Relaxed point defects in BiSnSe2I (Pnma)

Each is one defect in a periodic cell, named by the atoms that it adds and removes. Nearby atoms may have rearranged, and its site needn't be the most stable one. Unless it was free, the lattice is the bulk crystal's, which may come from another functional.

One I vacancy (Bi12I11Se24Sn12, charge +1), relaxed in r2SCAN+rVV10:
59
Lattice="10.3721 0 0 0 12.6423 0 0 0 14.7697" pbc="T T T"
Se 6.777 1.06 0.194
Se 6.691 5.15 0.36
Se 6.671 9.599 0.357
Bi 1.626 9.497 0.645
Bi 1.56 1.075 0.682
Bi 1.635 5.276 0.653
Sn 5.402 3.107 1.719
Sn 5.357 11.633 1.686
Se 0.046 3.175 1.753
Se 0.137 7.359 1.784
Se 0.053 11.532 1.754
Sn 5.284 7.36 1.942
I 3.28 5.236 3.292
I 3.285 9.502 3.279
I 8.379 1.045 4.099
I 8.352 5.263 4.056
I 8.365 9.476 4.069
Sn 0.095 7.355 5.536
Sn 0.082 11.559 5.544
Se 5.157 3.089 5.647
Sn 0.077 3.165 5.551
Se 5.166 11.612 5.646
Se 5.188 7.356 5.662
Bi 6.722 5.269 6.722
Bi 6.725 9.501 6.723
Bi 6.725 1.064 6.754
Se 1.516 1.056 7.032
Se 1.514 9.467 7.041
Se 1.511 5.275 7.053
Se 8.776 7.367 7.719
Se 8.816 11.568 7.747
Se 8.811 3.172 7.754
Bi 3.591 3.152 8.04
Bi 3.592 11.569 8.035
Bi 3.585 7.361 8.053
Se 5.12 1.068 9.134
Se 5.15 5.286 9.118
Se 5.148 9.496 9.117
Sn 10.228 1.061 9.226
Sn 10.225 9.485 9.239
Sn 10.223 5.288 9.252
I 1.938 3.179 10.703
I 2.008 7.375 10.718
I 1.94 11.566 10.692
I 7.235 3.165 11.451
I 7.212 11.585 11.464
I 7.111 7.371 11.574
Sn 5.062 1.072 12.774
Sn 5.032 5.272 12.863
Sn 5.024 9.509 12.851
Se 10.335 9.439 13.048
Se 0.108 1.063 13.15
Se 10.344 5.36 13.053
Bi 8.82 3.193 14.12
Bi 8.814 11.528 14.136
Bi 8.856 7.365 14.218
Se 3.617 11.639 14.328
Se 3.63 3.111 14.379
Se 3.717 7.366 14.435

One I vacancy (Bi12I11Se24Sn12, charge -1), relaxed in r2SCAN+rVV10:
59
Lattice="10.3721 0 0 0 12.6423 0 0 0 14.7697" pbc="T T T"
Se 6.676 1.044 0.237
Se 6.775 5.309 0.408
Se 6.786 9.436 0.39
Bi 1.974 1.05 0.732
Bi 1.602 5.266 0.657
Bi 1.621 9.484 0.671
Se 0.042 7.342 1.742
Sn 4.963 2.75 1.772
Se 0.22 3.061 1.774
Sn 5.384 7.374 1.834
Se 0.234 11.652 1.783
Sn 4.945 12.035 1.808
I 3.163 5.188 3.362
I 3.136 9.551 3.391
I 8.38 1.044 4.089
I 8.406 5.251 4.076
I 8.417 9.487 4.079
Sn 0.085 3.164 5.542
Sn 0.134 7.356 5.475
Sn 0.108 11.554 5.53
Se 5.174 3.087 5.623
Se 5.17 7.357 5.646
Se 5.18 11.621 5.628
Bi 6.744 1.067 6.748
Bi 6.717 5.274 6.713
Bi 6.72 9.504 6.713
Se 1.497 1.053 7.052
Se 1.49 5.275 7.066
Se 1.482 9.471 7.068
Se 8.795 3.182 7.742
Se 8.797 7.374 7.672
Se 8.805 11.564 7.727
Bi 3.572 3.141 8.007
Bi 3.582 7.36 8.039
Bi 3.571 11.569 8.007
Se 5.105 1.066 9.117
Se 5.129 5.28 9.107
Se 5.132 9.507 9.11
Sn 10.211 1.06 9.298
Sn 10.182 5.302 9.265
Sn 10.167 9.481 9.264
I 1.906 3.161 10.638
I 1.907 11.597 10.641
I 1.926 7.378 10.696
I 7.313 7.384 11.38
I 7.17 3.169 11.487
I 7.216 11.58 11.489
Sn 5.139 1.051 12.718
Se 10.334 1.073 13.007
Sn 5.185 5.34 12.966
Sn 5.191 9.424 12.957
Se 10.348 5.234 13.074
Se 10.37 9.55 13.099
Bi 8.923 3.098 14.204
Se 3.638 3.197 14.21
Bi 8.744 7.364 14.189
Se 3.635 11.536 14.248
Bi 8.931 11.632 14.223
Se 3.667 7.379 14.434

One Se vacancy (Bi12I12Se23Sn12, charge +2), loosely relaxed in r2SCAN+rVV10:
59
Lattice="10.3721 0 0 0 12.6423 0 0 0 14.7697" pbc="T T T"
Se 6.675 1.097 0.335
Se 6.742 9.491 0.324
Se 6.718 5.251 0.391
Bi 1.552 1.07 0.526
Bi 1.571 5.266 0.503
Bi 1.657 9.504 0.578
Se 0.063 3.135 1.706
Se 0.164 7.242 1.713
Se 0.134 11.695 1.713
Sn 5.333 7.361 1.898
Sn 5.329 11.607 1.893
Sn 5.929 3.167 2.893
I 3.385 1.124 3.158
I 3.412 5.198 3.157
I 3.184 9.49 3.286
I 8.196 1.036 3.922
I 8.197 5.271 3.93
I 8.481 9.476 4.008
Sn 0.138 3.135 5.595
Sn 0.125 7.381 5.567
Se 5.208 7.357 5.603
Sn 0.118 11.562 5.565
Se 5.202 11.563 5.607
Se 5.188 3.132 5.7
Bi 6.764 1.021 6.731
Bi 6.754 5.306 6.733
Bi 6.743 9.49 6.671
Se 1.51 5.225 7.039
Se 1.463 9.484 6.995
Se 1.505 1.082 7.056
Se 8.779 3.151 7.729
Se 8.798 7.352 7.728
Se 8.799 11.592 7.736
Bi 3.615 7.366 7.976
Bi 3.62 11.571 7.986
Bi 3.516 3.15 8.128
Se 5.131 1.048 9.082
Se 5.121 5.307 9.087
Se 5.165 9.495 9.058
Sn 10.201 5.283 9.247
Sn 10.187 1.054 9.259
Sn 10.238 9.485 9.279
I 1.933 7.388 10.617
I 1.933 11.563 10.62
I 1.987 3.156 10.725
I 7.168 3.164 11.422
I 7.056 7.266 11.515
I 7.082 11.684 11.477
Sn 5.23 0.985 12.837
Sn 5.232 5.331 12.919
Se 10.256 1.063 13.008
Se 10.272 5.305 13.012
Sn 4.997 9.495 12.955
Se 10.294 9.502 13.041
Bi 8.745 3.151 14.155
Bi 8.76 7.379 14.186
Bi 8.737 11.581 14.174
Se 3.677 7.415 14.408
Se 3.684 11.56 14.417

One Se vacancy (Bi12I12Se23Sn12, charge -2), loosely relaxed in r2SCAN+rVV10:
59
Lattice="10.3721 0 0 0 12.6423 0 0 0 14.7697" pbc="T T T"
Se 6.836 5.408 0.233
Se 6.721 1.223 0.406
Se 6.823 9.347 0.545
Bi 1.606 5.192 0.71
Bi 1.633 9.465 0.872
Se 0.199 2.684 1.387
Se 0.001 7.296 1.749
Sn 5.312 3.249 1.79
Sn 5.433 7.281 1.833
Sn 5.387 11.679 1.894
Se 0.337 11.465 2.115
I 3.397 1.106 2.888
I 3.386 9.484 3.431
I 2.896 5.198 3.545
I 8.358 1.026 4.108
I 8.4 5.203 4.051
I 8.311 9.451 4.167
Sn 0.019 11.503 5.354
Sn 0.152 3.187 5.537
Sn 0.208 7.281 5.48
Se 5.154 3.104 5.66
Se 5.158 7.334 5.694
Se 5.159 11.578 5.722
Bi 6.687 5.243 6.74
Bi 6.713 1.06 6.79
Bi 6.692 9.479 6.806
Se 1.511 1.046 6.99
Se 1.495 9.456 7.007
Se 1.459 5.257 7.128
Se 8.842 7.357 7.644
Se 8.807 3.165 7.709
Se 8.773 11.57 7.699
Bi 3.548 3.12 8.047
Bi 3.545 7.38 8.061
Bi 3.526 11.55 8.073
Se 5.099 5.291 9.12
Se 5.079 1.035 9.153
Sn 10.171 1.049 9.151
Se 5.074 9.502 9.21
Sn 10.125 9.461 9.209
Sn 10.082 5.34 9.352
I 1.872 3.145 10.675
I 1.846 7.417 10.69
I 1.853 11.66 10.755
I 7.653 7.456 11.182
I 7.125 3.176 11.351
I 7.271 11.643 11.782
Sn 5.061 5.377 12.942
Sn 5.106 1.036 12.981
Se 0.109 5.346 13.063
Sn 5.193 9.474 13.135
Se 0.075 9.712 13.253
Bi 0.872 1.255 13.89
Bi 8.912 3.174 13.947
Bi 8.868 7.446 14.088
Se 3.742 3.35 14.301
Se 3.805 11.464 14.431
Se 3.607 7.298 14.542
Bi 9.121 11.72 14.634

One Se vacancy (Bi12I12Se23Sn12, charge +1, atomic moments summing to 0.6 μB), loosely relaxed in r2SCAN+rVV10:
59
Lattice="10.3721 0 0 0 12.6423 0 0 0 14.7697" pbc="T T T"
Se 6.729 9.492 0.33
Se 6.709 1.134 0.379
Bi 1.689 5.058 0.438
Se 6.724 5.188 0.423
Bi 1.62 1.232 0.487
Bi 1.61 9.482 0.57
Se 0.044 3.167 1.709
Se 0.249 7.262 1.662
Se 0.201 11.682 1.669
Sn 5.366 7.371 1.845
Sn 5.375 11.604 1.852
Sn 5.855 3.179 2.799
I 3.394 1.137 3.168
I 3.421 5.176 3.165
I 3.225 9.485 3.239
I 8.236 1.041 3.954
I 8.232 5.282 3.957
I 8.449 9.481 4.034
Sn 0.101 7.376 5.549
Sn 0.12 3.136 5.577
Se 5.187 7.361 5.613
Sn 0.093 11.565 5.551
Se 5.181 11.561 5.617
Se 5.187 3.134 5.682
Bi 6.74 1.027 6.734
Bi 6.733 5.304 6.735
Bi 6.722 9.492 6.691
Se 1.485 5.235 7.043
Se 1.457 9.484 6.999
Se 1.479 1.078 7.061
Se 8.771 3.154 7.72
Se 8.785 7.354 7.726
Se 8.784 11.595 7.737
Bi 3.595 7.361 7.989
Bi 3.597 11.572 8.003
Bi 3.511 3.147 8.1
Se 5.114 1.06 9.095
Se 5.104 5.297 9.099
Se 5.131 9.495 9.087
Sn 10.165 1.06 9.272
Sn 10.178 5.279 9.258
Sn 10.217 9.486 9.268
I 1.912 7.386 10.625
I 1.901 11.567 10.641
I 1.963 3.154 10.701
I 7.251 3.173 11.377
I 7.034 11.695 11.526
I 7.025 7.258 11.556
Sn 5.164 1.011 12.938
Se 10.28 1.058 13.011
Sn 5.183 5.301 12.971
Se 10.321 5.291 13.013
Sn 5 9.492 12.958
Se 10.257 9.485 13.025
Bi 8.745 3.176 14.103
Bi 8.833 7.365 14.239
Bi 8.787 11.612 14.213
Se 3.708 7.352 14.39
Se 3.721 11.622 14.404

One Se vacancy (Bi12I12Se23Sn12, charge -1, atomic moments summing to 0.7 μB), relaxed in r2SCAN+rVV10:
59
Lattice="10.3721 0 0 0 12.6423 0 0 0 14.7697" pbc="T T T"
Bi 1.174 1.036 0.104
Se 6.805 5.319 0.286
Se 6.76 1.09 0.367
Se 6.768 9.412 0.368
Bi 1.627 5.269 0.684
Bi 1.658 9.452 0.705
Se 0.026 3 1.642
Se 0.051 7.344 1.746
Sn 5.331 3.146 1.834
Sn 5.412 7.337 1.785
Se 0.215 11.631 1.826
Sn 5.334 11.627 1.86
I 3.374 1.065 3.082
I 3.122 5.228 3.408
I 3.237 9.493 3.39
I 8.336 1.05 4.115
I 8.391 5.247 4.087
I 8.381 9.493 4.101
Sn 0.12 3.16 5.522
Sn 0.137 7.351 5.519
Sn 0.087 11.561 5.519
Se 5.147 3.134 5.688
Se 5.177 7.355 5.652
Se 5.15 11.572 5.691
Bi 6.7 1.067 6.767
Bi 6.699 5.283 6.751
Bi 6.703 9.494 6.758
Se 1.496 1.057 7.048
Se 1.491 5.262 7.073
Se 1.481 9.486 7.067
Se 8.806 3.164 7.705
Se 8.819 7.373 7.705
Se 8.79 11.584 7.723
Bi 3.572 7.366 8.039
Bi 3.56 3.137 8.078
Bi 3.555 11.572 8.074
Se 5.106 5.298 9.141
Se 5.096 1.056 9.16
Sn 10.165 1.069 9.227
Se 5.113 9.507 9.154
Sn 10.16 5.297 9.276
Sn 10.163 9.497 9.282
I 1.865 3.103 10.738
I 1.894 7.4 10.665
I 1.877 11.653 10.748
I 7.404 7.4 11.321
I 7.179 3.164 11.395
I 7.269 11.634 11.543
Sn 5.122 1.048 12.948
Sn 5.107 5.257 12.94
Se 0.071 5.331 13.049
Sn 5.137 9.514 12.955
Se 0.047 9.568 13.108
Bi 9.052 3.075 13.952
Bi 8.818 7.394 14.098
Bi 9.008 11.674 14.26
Se 3.706 3.219 14.378
Se 3.63 7.355 14.443
Se 3.724 11.518 14.384

One Bi vacancy (Bi11I12Se24Sn12, charge -3), relaxed in r2SCAN+rVV10:
59
Lattice="10.3721 0 0 0 12.6423 0 0 0 14.7697" pbc="T T T"
Se 6.844 5.373 0.312
Se 6.837 9.377 0.325
Se 6.7 1.06 0.393
Bi 1.493 5.159 0.772
Bi 1.505 9.585 0.762
Se 0.045 3.099 1.724
Se 10.306 7.36 1.676
Se 0.058 11.615 1.733
Sn 5.282 3.157 1.813
Sn 5.451 7.369 1.758
Sn 5.294 11.59 1.819
I 3.322 1.052 2.861
I 3.098 9.512 3.447
I 3.079 5.218 3.468
I 8.392 1.048 4.118
I 8.391 5.27 4.129
I 8.393 9.481 4.14
Sn 0.22 7.351 5.44
Sn 0.122 11.564 5.536
Se 5.23 3.117 5.639
Sn 0.11 3.155 5.555
Se 5.229 11.585 5.642
Se 5.203 7.359 5.66
Bi 6.743 5.267 6.748
Bi 6.771 1.067 6.774
Bi 6.742 9.509 6.757
Se 1.468 1.054 7.096
Se 1.477 5.274 7.069
Se 1.477 9.475 7.058
Se 8.88 7.375 7.627
Se 8.797 3.171 7.766
Se 8.807 11.58 7.751
Bi 3.567 3.144 7.984
Bi 3.586 7.359 8.013
Bi 3.571 11.57 7.988
Se 5.082 1.072 9.104
Se 5.093 5.287 9.12
Se 5.091 9.5 9.129
Sn 10.121 5.351 9.286
Sn 10.127 9.45 9.279
Sn 10.215 1.068 9.456
I 1.955 3.145 10.638
I 1.951 11.614 10.633
I 1.897 7.384 10.667
I 7.598 7.384 11.117
I 7.054 3.166 11.482
I 7.073 11.594 11.477
Se 0.065 1.067 12.983
Sn 5.027 1.066 12.967
Sn 5.034 5.319 13.018
Sn 5.038 9.441 13.034
Se 0.059 9.587 13.046
Se 0.066 5.203 13.05
Bi 8.857 7.366 14.001
Bi 8.989 3.046 14.176
Bi 8.993 11.698 14.174
Se 3.709 3.293 14.352
Se 3.705 11.457 14.377
Se 3.623 7.372 14.522

One Bi vacancy (Bi11I12Se24Sn12, charge -2, atomic moments summing to 0.7 μB), relaxed in r2SCAN+rVV10:
59
Lattice="10.3721 0 0 0 12.6423 0 0 0 14.7697" pbc="T T T"
Se 6.713 1.056 0.399
Se 6.842 5.356 0.388
Se 6.844 9.383 0.397
Bi 1.515 5.189 0.736
Bi 1.531 9.571 0.737
Se 0.069 3.162 1.741
Sn 5.373 7.368 1.731
Se 10.344 7.371 1.693
Se 0.093 11.587 1.746
Sn 5.254 3.133 1.811
Sn 5.261 11.613 1.825
I 3.267 1.056 2.789
I 3.14 5.233 3.41
I 3.151 9.509 3.401
I 8.387 1.052 4.087
I 8.371 5.275 4.124
I 8.379 9.479 4.134
Sn 0.178 7.352 5.471
Sn 0.102 11.573 5.538
Sn 0.094 3.147 5.558
Se 5.201 3.116 5.636
Se 5.204 11.588 5.639
Se 5.192 7.359 5.66
Bi 6.727 5.267 6.745
Bi 6.752 1.067 6.759
Bi 6.727 9.509 6.751
Se 1.469 1.055 7.085
Se 1.471 5.269 7.069
Se 1.474 9.478 7.057
Se 8.85 7.373 7.66
Se 8.794 11.582 7.746
Se 8.785 3.167 7.76
Bi 3.565 3.147 8.002
Bi 3.579 7.36 8.025
Bi 3.568 11.568 8.004
Se 5.094 1.072 9.106
Se 5.094 5.288 9.132
Se 5.093 9.5 9.14
Sn 10.133 5.328 9.278
Sn 10.138 9.462 9.267
Sn 10.212 1.064 9.405
I 1.942 3.134 10.658
I 1.887 7.377 10.671
I 1.937 11.61 10.651
I 7.521 7.386 11.198
I 7.083 3.16 11.49
I 7.101 11.61 11.487
Se 0.071 1.054 13.014
Sn 5.074 1.061 12.952
Se 0.043 5.202 13.047
Sn 5.121 5.275 13.035
Se 0.048 9.558 13.047
Sn 5.126 9.484 13.051
Bi 8.844 7.367 14.035
Bi 8.997 3.043 14.196
Bi 9.005 11.684 14.2
Se 3.717 3.292 14.323
Se 3.716 11.465 14.348
Se 3.649 7.378 14.399

One Sn vacancy (Bi12I12Se24Sn11, charge -2), relaxed in r2SCAN+rVV10:
59
Lattice="10.3721 0 0 0 12.6423 0 0 0 14.7697" pbc="T T T"
Se 6.78 1.021 0.397
Se 6.756 5.289 0.36
Se 6.733 9.485 0.402
Bi 1.636 1.118 0.629
Bi 1.641 5.222 0.642
Bi 1.509 9.487 0.604
Se 0.052 3.135 1.741
Se 0.026 7.321 1.694
Se 0.024 11.601 1.691
Sn 5.277 7.249 1.872
Sn 5.269 11.685 1.877
I 3.212 9.469 3.318
I 3.08 0.991 3.39
I 3.123 5.287 3.372
I 8.462 1.043 4.129
I 8.456 5.268 4.122
I 8.426 9.475 4.072
Sn 0.183 3.135 5.499
Sn 0.18 7.348 5.479
Sn 0.189 11.584 5.477
Se 5.236 3.138 5.62
Se 5.247 7.344 5.645
Se 5.246 11.578 5.646
Bi 6.79 9.496 6.726
Bi 6.763 1.078 6.754
Bi 6.765 5.271 6.752
Se 1.509 1.043 7.067
Se 1.513 5.271 7.06
Se 1.537 9.48 7.061
Se 8.864 3.157 7.713
Se 8.86 7.388 7.688
Se 8.861 11.574 7.689
Bi 3.613 3.144 7.996
Bi 3.601 7.362 8.01
Bi 3.604 11.57 8.011
Se 5.134 1.076 9.12
Se 5.135 5.28 9.116
Se 5.148 9.498 9.093
Sn 10.196 1.061 9.274
Sn 10.202 5.288 9.268
Sn 10.205 9.502 9.26
I 1.888 3.163 10.602
I 1.966 7.364 10.66
I 1.966 11.602 10.665
I 7.215 3.168 11.434
I 7.235 7.426 11.376
I 7.217 11.553 11.382
Sn 5.066 1.134 13.044
Sn 5.043 5.211 13.015
Sn 5.141 9.491 12.96
Se 10.339 9.495 13.044
Se 10.322 1.102 13.053
Se 10.329 5.258 13.051
Bi 8.743 7.306 14.123
Bi 8.734 11.638 14.134
Bi 8.753 3.152 14.176
Se 3.6 3.161 14.308
Se 3.641 7.361 14.426
Se 3.649 11.592 14.419

One Sn vacancy (Bi12I12Se24Sn11, charge -1, atomic moments summing to 0.7 μB), relaxed in r2SCAN+rVV10:
59
Lattice="10.3721 0 0 0 12.6423 0 0 0 14.7697" pbc="T T T"
Se 6.77 5.282 0.423
Se 6.707 9.481 0.391
Se 6.799 1.029 0.514
Bi 1.607 1.098 0.632
Bi 1.614 5.262 0.631
Bi 1.508 9.495 0.551
Se 0.05 3.153 1.742
Se 0.045 7.35 1.701
Se 0.039 11.57 1.699
Sn 5.259 7.244 1.905
Sn 5.238 11.673 1.912
I 3.163 1.043 3.319
I 3.194 5.237 3.292
I 3.174 9.47 3.293
I 8.406 9.48 4.048
I 8.464 1.044 4.104
I 8.457 5.277 4.107
Sn 0.165 3.133 5.508
Sn 0.166 7.349 5.479
Sn 0.17 11.578 5.476
Se 5.252 3.144 5.604
Se 5.226 7.338 5.634
Se 5.228 11.582 5.631
Bi 6.76 1.075 6.736
Bi 6.763 5.278 6.741
Bi 6.778 9.495 6.706
Se 1.517 1.034 7.044
Se 1.521 5.28 7.039
Se 1.558 9.482 7.041
Se 8.858 3.157 7.716
Se 8.857 7.396 7.682
Se 8.851 11.566 7.68
Bi 3.619 3.145 7.972
Bi 3.609 7.359 8.018
Bi 3.61 11.569 8.016
Se 5.139 1.09 9.108
Se 5.14 5.266 9.112
Se 5.16 9.497 9.093
Sn 10.221 1.062 9.249
Sn 10.226 5.291 9.246
Sn 10.232 9.505 9.216
I 1.896 3.16 10.593
I 1.97 7.357 10.675
I 1.98 11.602 10.673
I 7.184 7.403 11.412
I 7.114 11.605 11.444
I 7.166 3.129 11.467
Sn 5.152 9.476 12.923
Se 10.297 5.252 13.047
Se 10.292 9.497 13.025
Se 10.301 1.09 13.056
Sn 5.1 5.206 13.064
Sn 5.137 1.153 13.201
Bi 8.711 7.314 14.139
Bi 8.719 11.616 14.148
Bi 8.756 3.151 14.195
Se 3.669 3.149 14.346
Se 3.663 7.323 14.405
Se 3.673 11.646 14.382

One interstitial I atom (Bi12I13Se24Sn12, charge +1), loosely relaxed in r2SCAN+rVV10:
61
Lattice="10.3721 0 0 0 12.6423 0 0 0 14.7697" pbc="T T T"
Se 6.902 5.349 0.099
Se 6.915 1.063 0.203
Se 6.902 9.461 0.152
Bi 1.698 9.487 0.546
Bi 1.677 1.056 0.613
Bi 1.73 5.296 0.625
Se -0.001 11.52 1.516
Sn 5.645 3.274 1.598
Se 0.185 3.14 1.739
Se 0.153 7.376 1.682
Sn 5.637 11.542 1.725
Sn 5.469 7.36 1.807
I 3.962 1.246 3.02
I 3.504 9.42 3.109
I 3.457 5.278 3.214
I 8.37 5.303 4.046
I 8.289 1.055 4.144
I 8.571 9.688 4.237
I 1.634 12.394 4.306
Sn 0.038 7.333 5.485
Sn 0.006 3.025 5.627
Se 5.202 7.405 5.613
Se 5.131 3.201 5.673
Se 5.186 11.575 5.661
Sn 10.144 11.544 6.111
Bi 6.724 5.304 6.73
Bi 6.618 1.135 6.779
Bi 6.627 9.502 6.825
Se 1.416 5.249 7.032
Se 1.285 9.573 7.131
Se 1.188 1.086 7.436
Se 8.78 7.373 7.715
Se 8.68 3.198 7.818
Bi 3.507 7.318 7.931
Bi 3.482 3.199 8.032
Bi 3.464 11.627 7.964
Se 8.528 11.644 8.127
Se 4.99 1.1 9.121
Se 5.047 5.345 9.095
Se 4.954 9.508 9.079
Sn 10.113 5.316 9.24
Sn 10.147 9.426 9.484
Sn 10.017 1.242 9.645
I 1.954 7.402 10.612
I 1.871 11.596 10.643
I 1.939 3.213 10.706
I 7.313 7.405 11.324
I 7.133 11.596 11.274
I 7.282 3.176 11.418
Sn 5.165 5.31 12.746
Sn 5.155 1.069 12.842
Sn 5.141 9.496 12.81
Se 0.133 9.476 12.911
Se 0.18 1.108 13.041
Se 0.161 5.293 12.993
Bi 8.898 11.531 13.934
Bi 8.965 7.367 14.021
Bi 8.979 3.192 14.096
Se 3.794 3.2 14.322
Se 3.788 7.365 14.374
Se 3.823 11.588 14.382

One interstitial I atom (Bi12I13Se24Sn12, charge -1), relaxed in r2SCAN+rVV10:
61
Lattice="10.3721 0 0 0 12.6423 0 0 0 14.7697" pbc="T T T"
Se 6.854 1.145 0.223
Se 6.867 9.38 0.255
Bi 1.699 1.095 0.54
Bi 1.7 9.485 0.548
Bi 1.718 5.283 0.658
Se 0.116 3.099 1.666
Se 0.116 7.394 1.661
Se 0.19 11.574 1.675
Sn 5.573 11.581 1.737
Sn 5.65 3.284 1.762
Sn 5.628 7.216 1.774
I 3.767 1.3 2.937
I 3.752 9.227 2.944
I 3.301 5.26 3.325
I 8.243 1.156 3.994
I 8.327 5.29 4.024
I 8.301 9.412 4.073
I 1.969 11.597 4.577
Sn 10.353 3.112 5.574
Sn 0 7.417 5.559
Se 5.368 11.536 5.603
Se 5.137 3.073 5.695
Se 5.147 7.436 5.698
Sn 9.851 11.612 6.002
Bi 6.659 5.279 6.726
Bi 6.678 1.056 6.845
Bi 6.686 9.484 6.903
Se 1.421 5.255 7.048
Se 1.153 1.118 7.266
Se 1.105 9.456 7.274
Bi 3.333 11.568 7.658
Se 8.68 3.237 7.77
Se 8.712 7.266 7.759
Bi 3.449 3.152 8.03
Bi 3.442 7.372 8.011
Se 8.408 11.591 8.497
Se 4.893 0.957 9.02
Se 4.877 9.602 9.047
Se 5.031 5.312 9.076
Sn 10.144 5.281 9.259
Sn 9.996 1.126 9.527
Sn 9.982 9.458 9.566
I 1.826 11.591 10.476
I 2.012 7.375 10.742
I 2.034 3.155 10.764
I 7.254 3.101 11.304
I 7.286 7.428 11.29
I 7.002 11.587 11.628
Sn 5.075 5.286 12.727
Sn 5.102 1.124 12.861
Sn 5.125 9.438 12.884
Se 0.095 0.992 12.964
Se 0.178 5.283 12.976
Se 0.098 9.576 12.96
Bi 8.949 3.164 13.984
Bi 8.948 7.346 13.979
Bi 8.916 11.569 14.141
Se 3.823 3.287 14.394
Se 3.808 7.255 14.413
Se 3.809 11.58 14.358
Se 6.944 5.271 14.727

One interstitial Se atom (Bi12I12Se25Sn12, charge -2), relaxed in r2SCAN+rVV10:
61
Lattice="10.3721 0 0 0 12.6423 0 0 0 14.7697" pbc="T T T"
Se 6.264 9.492 0.036
Se 6.58 1.058 0.421
Se 6.574 5.262 0.418
Bi 1.373 1.048 0.549
Bi 1.385 5.305 0.53
Bi 1.363 9.501 0.471
Se 10.241 11.576 1.643
Se 10.244 3.148 1.669
Se 10.257 7.346 1.651
Sn 5.093 3.151 1.945
Sn 5.095 7.556 1.92
Sn 5.094 11.395 1.891
Se 6.701 9.484 3.127
I 2.934 1.131 3.328
I 2.941 5.192 3.313
I 2.892 9.489 3.268
I 8.622 0.957 4.14
I 8.636 5.333 4.144
I 9.597 9.465 4.419
Sn 0.353 3.128 5.64
Sn 0.664 7.204 5.641
Se 5.167 7.181 5.559
Sn 0.664 11.726 5.647
Se 5.109 11.752 5.567
Se 5.302 3.156 5.704
Bi 6.728 9.495 5.869
Bi 6.884 1.076 6.718
Bi 6.92 5.257 6.725
Se 1.792 9.491 7.169
Se 1.772 1.215 7.301
Se 1.774 5.083 7.274
Se 8.9 3.158 7.734
Se 9.104 7.305 7.652
Se 9.09 11.666 7.664
Bi 3.871 7.399 8.098
Bi 3.874 11.53 8.117
Bi 3.822 3.155 8.248
Se 5.543 9.476 8.852
Se 5.425 1.009 9.16
Se 5.414 5.345 9.165
Sn 10.258 9.512 9.164
Sn 10.288 1.023 9.302
Sn 10.311 5.319 9.287
I 2.007 7.377 10.676
I 1.97 11.608 10.686
I 2.256 3.166 10.93
I 7.018 3.174 11.48
I 6.989 7.409 11.483
I 7.001 11.558 11.454
Sn 4.582 9.51 12.661
Sn 4.905 1.058 12.976
Se 10.083 1.059 12.995
Sn 4.903 5.295 12.966
Se 10.082 5.322 12.995
Se 10.073 9.502 12.962
Bi 8.544 7.357 14.125
Bi 8.54 11.591 14.1
Bi 8.534 3.152 14.166
Se 3.349 7.393 14.237
Se 3.332 11.583 14.226
Se 3.533 3.153 14.468

One interstitial Se atom (Bi12I12Se25Sn12, charge -1, atomic moments summing to 0.7 μB), loosely relaxed in r2SCAN+rVV10:
61
Lattice="10.3721 0 0 0 12.6423 0 0 0 14.7697" pbc="T T T"
Se 6.449 9.47 0.073
Se 6.631 1.038 0.411
Se 6.582 5.338 0.362
Bi 1.504 1.091 0.535
Bi 1.445 5.301 0.515
Bi 1.445 9.543 0.527
Sn 5.038 7.377 1.606
Se 10.315 11.662 1.603
Se 10.358 3.165 1.694
Se 10.327 7.346 1.661
Sn 5.176 3.11 1.876
Sn 5.294 11.219 2.028
I 3.085 5.252 3.244
I 3.073 1.126 3.274
Se 6.652 8.834 3.316
I 2.936 9.562 3.317
I 8.596 1.047 4.151
I 8.532 5.329 4.176
I 9.372 9.688 4.249
Sn 0.257 3.181 5.624
Sn 0.44 7.295 5.602
Se 5.201 11.657 5.577
Se 5.262 3.134 5.706
Se 5.007 7.141 5.736
Sn 0.567 11.714 5.66
Bi 6.688 9.344 6.147
Bi 6.862 1.058 6.733
Bi 6.815 5.239 6.786
Se 1.7 1.203 7.237
Se 1.673 5.233 7.219
Se 1.684 9.469 7.156
Se 8.937 7.405 7.641
Se 9.008 11.641 7.658
Se 8.879 3.163 7.766
Bi 3.787 11.539 8.078
Bi 3.724 3.158 8.186
Bi 3.729 7.368 8.212
Se 5.443 9.499 8.902
Se 5.305 1.044 9.139
Se 5.307 5.294 9.225
Sn 10.188 9.527 9.188
Sn 10.264 1.028 9.287
Sn 10.253 5.349 9.288
I 1.878 7.398 10.747
I 2.047 11.621 10.708
I 2.076 3.217 10.827
I 7.106 11.609 11.381
I 7.064 3.179 11.51
I 7.062 7.423 11.451
Sn 4.752 9.599 12.689
Sn 4.973 5.307 12.839
Sn 4.976 1.034 12.981
Se 10.171 1.125 12.977
Se 10.124 5.278 13
Se 10.175 9.541 12.982
Se 3.371 7.441 14.105
Bi 8.646 7.376 14.109
Bi 8.634 11.621 14.054
Bi 8.628 3.122 14.189
Se 3.612 3.181 14.392
Se 3.535 11.566 14.411
